Relaxed structures: La2Co3NiSi4

One point defect at a time was put into La2Co3NiSi4: Co vacancy (site 1 of 3); Ni-on-Co antisite (site 1 of 3); Co vacancy (site 3 of 3). The perfect cell has 30 atoms. Its lattice was held, and the atoms relaxed.

La2Co3NiSi4 (P-4m2), spin-polarized, relaxed in r2SCAN:
{"group": "P-4m2", "cell": {"a": 4.063, "c": 9.841}, "sites": [["Co", "1a", 0, 0, 0], ["Co", "1b", 0.5, 0.5, 0], ["Co", "1c", 0.5, 0.5, 0.5], ["La", "2g", 0, 0.5, 0.7519], ["Ni", "1d", 0, 0, 0.5], ["Si", "2g", 0, 0.5, 0.1073], ["Si", "2g", 0, 0.5, 0.387]]}

La2Co3NiSi4 (P-4m2), spin-polarized, relaxed in PBEsol:
{"group": "P-4m2", "cell": {"a": 3.953, "c": 10.029}, "sites": [["Co", "1a", 0, 0, 0], ["Co", "1b", 0.5, 0.5, 0], ["Co", "1c", 0.5, 0.5, 0.5], ["La", "2g", 0, 0.5, 0.7506], ["Ni", "1d", 0, 0, 0.5], ["Si", "2g", 0, 0.5, 0.1131], ["Si", "2g", 0, 0.5, 0.3857]]}

A neutral Co vacancy (site 1 of 3) in La2Co3NiSi4 (P-4m2), 30-atom cell, spin-polarized, relaxed in r2SCAN (doubtful):
{"group": "C222", "cell": {"a": 5.746, "b": 17.239, "c": 9.841}, "sites": [["Co", "2b", 0, 0.5, 0], ["Co", "2c", 0, 0.5, 0.5], ["Co", "4g", 0, 0.1709, 0], ["Co", "4g", 0, 0.3341, 0], ["Co", "4h", 0, 0.1659, 0.5], ["La", "4k", 0.25, 0.25, 0.7494], ["La", "8l", 0.25, 0.4173, 0.2455], ["Ni", "2d", 0, 0, 0.5], ["Ni", "4h", 0, 0.3337, 0.5], ["Si", "4k", 0.25, 0.25, 0.1122], ["Si", "4k", 0.25, 0.25, 0.3866], ["Si", "8l", 0.2425, 0.0838, 0.8994], ["Si", "8l", 0.2496, 0.0829, 0.6127]]}

A neutral Co vacancy (site 1 of 3) in La2Co3NiSi4 (P-4m2), 30-atom cell, spin-polarized, relaxed in PBEsol:
{"group": "C222", "cell": {"a": 5.59, "b": 16.771, "c": 10.029}, "sites": [["Co", "2b", 0, 0.5, 0], ["Co", "2c", 0, 0.5, 0.5], ["Co", "4g", 0, 0.1735, 0], ["Co", "4g", 0, 0.3354, 0], ["Co", "4h", 0, 0.1673, 0.5], ["La", "4k", 0.25, 0.25, 0.7518], ["La", "8l", 0.2447, 0.4178, 0.247], ["Ni", "2d", 0, 0, 0.5], ["Ni", "4h", 0, 0.3328, 0.5], ["Si", "4k", 0.25, 0.25, 0.1172], ["Si", "4k", 0.25, 0.25, 0.3837], ["Si", "8l", 0.226, 0.079, 0.9073], ["Si", "8l", 0.2476, 0.0835, 0.6119]]}

A neutral Ni-on-Co antisite (site 1 of 3) in La2Co3NiSi4 (P-4m2), 30-atom cell, spin-polarized, relaxed in r2SCAN:
{"group": "C222", "cell": {"a": 5.746, "b": 17.239, "c": 9.841}, "sites": [["Co", "2b", 0, 0.5, 0], ["Co", "2c", 0, 0.5, 0.5], ["Co", "4g", 0, 0.1658, 0], ["Co", "4g", 0, 0.3333, 0], ["Co", "4h", 0, 0.1664, 0.5], ["La", "4k", 0.25, 0.25, 0.7512], ["La", "8l", 0.2495, 0.0835, 0.2489], ["Ni", "2a", 0, 0, 0], ["Ni", "2d", 0, 0, 0.5], ["Ni", "4h", 0, 0.3335, 0.5], ["Si", "4k", 0.25, 0.25, 0.1072], ["Si", "4k", 0.25, 0.25, 0.3873], ["Si", "8l", 0.2468, 0.4158, 0.889], ["Si", "8l", 0.2498, 0.4168, 0.6139]]}

A neutral Ni-on-Co antisite (site 1 of 3) in La2Co3NiSi4 (P-4m2), 30-atom cell, spin-polarized, relaxed in PBEsol:
{"group": "C222", "cell": {"a": 5.59, "b": 16.771, "c": 10.029}, "sites": [["Co", "2b", 0, 0.5, 0], ["Co", "2c", 0, 0.5, 0.5], ["Co", "4g", 0, 0.1666, 0], ["Co", "4g", 0, 0.334, 0], ["Co", "4h", 0, 0.1664, 0.5], ["La", "4k", 0.25, 0.25, 0.7504], ["La", "8l", 0.2496, 0.0837, 0.2497], ["Ni", "2a", 0, 0, 0], ["Ni", "2d", 0, 0, 0.5], ["Ni", "4h", 0, 0.3334, 0.5], ["Si", "4k", 0.25, 0.25, 0.1122], ["Si", "4k", 0.25, 0.25, 0.3861], ["Si", "8l", 0.2478, 0.4163, 0.8856], ["Si", "8l", 0.2496, 0.4167, 0.6149]]}

A neutral Co vacancy (site 3 of 3) in La2Co3NiSi4 (P-4m2), 30-atom cell, spin-polarized, relaxed in r2SCAN:
{"group": "C222", "cell": {"a": 5.746, "b": 17.239, "c": 9.841}, "sites": [["Co", "2a", 0, 0, 0], ["Co", "2b", 0, 0.5, 0], ["Co", "4g", 0, 0.1665, 0], ["Co", "4g", 0, 0.3341, 0], ["Co", "4h", 0, 0.1668, 0.5], ["La", "4k", 0.25, 0.25, 0.7528], ["La", "8l", 0.2475, 0.4179, 0.2518], ["Ni", "2d", 0, 0, 0.5], ["Ni", "4h", 0, 0.3302, 0.5], ["Si", "4k", 0.25, 0.25, 0.1077], ["Si", "4k", 0.25, 0.25, 0.3848], ["Si", "8l", 0.2482, 0.416, 0.6056], ["Si", "8l", 0.2491, 0.0832, 0.8934]]}

A neutral Co vacancy (site 3 of 3) in La2Co3NiSi4 (P-4m2), 30-atom cell, spin-polarized, relaxed in PBEsol:
{"group": "C222", "cell": {"a": 5.59, "b": 16.771, "c": 10.029}, "sites": [["Co", "2a", 0, 0, 0], ["Co", "2b", 0, 0.5, 0], ["Co", "4g", 0, 0.1668, 0], ["Co", "4g", 0, 0.3334, 0], ["Co", "4h", 0, 0.1648, 0.5], ["La", "4k", 0.25, 0.25, 0.7499], ["La", "8l", 0.2476, 0.0826, 0.2515], ["Ni", "2d", 0, 0, 0.5], ["Ni", "4h", 0, 0.3276, 0.5], ["Si", "4k", 0.25, 0.25, 0.1137], ["Si", "4k", 0.25, 0.25, 0.3829], ["Si", "8l", 0.2341, 0.4195, 0.6014], ["Si", "8l", 0.2491, 0.4167, 0.8876]]}
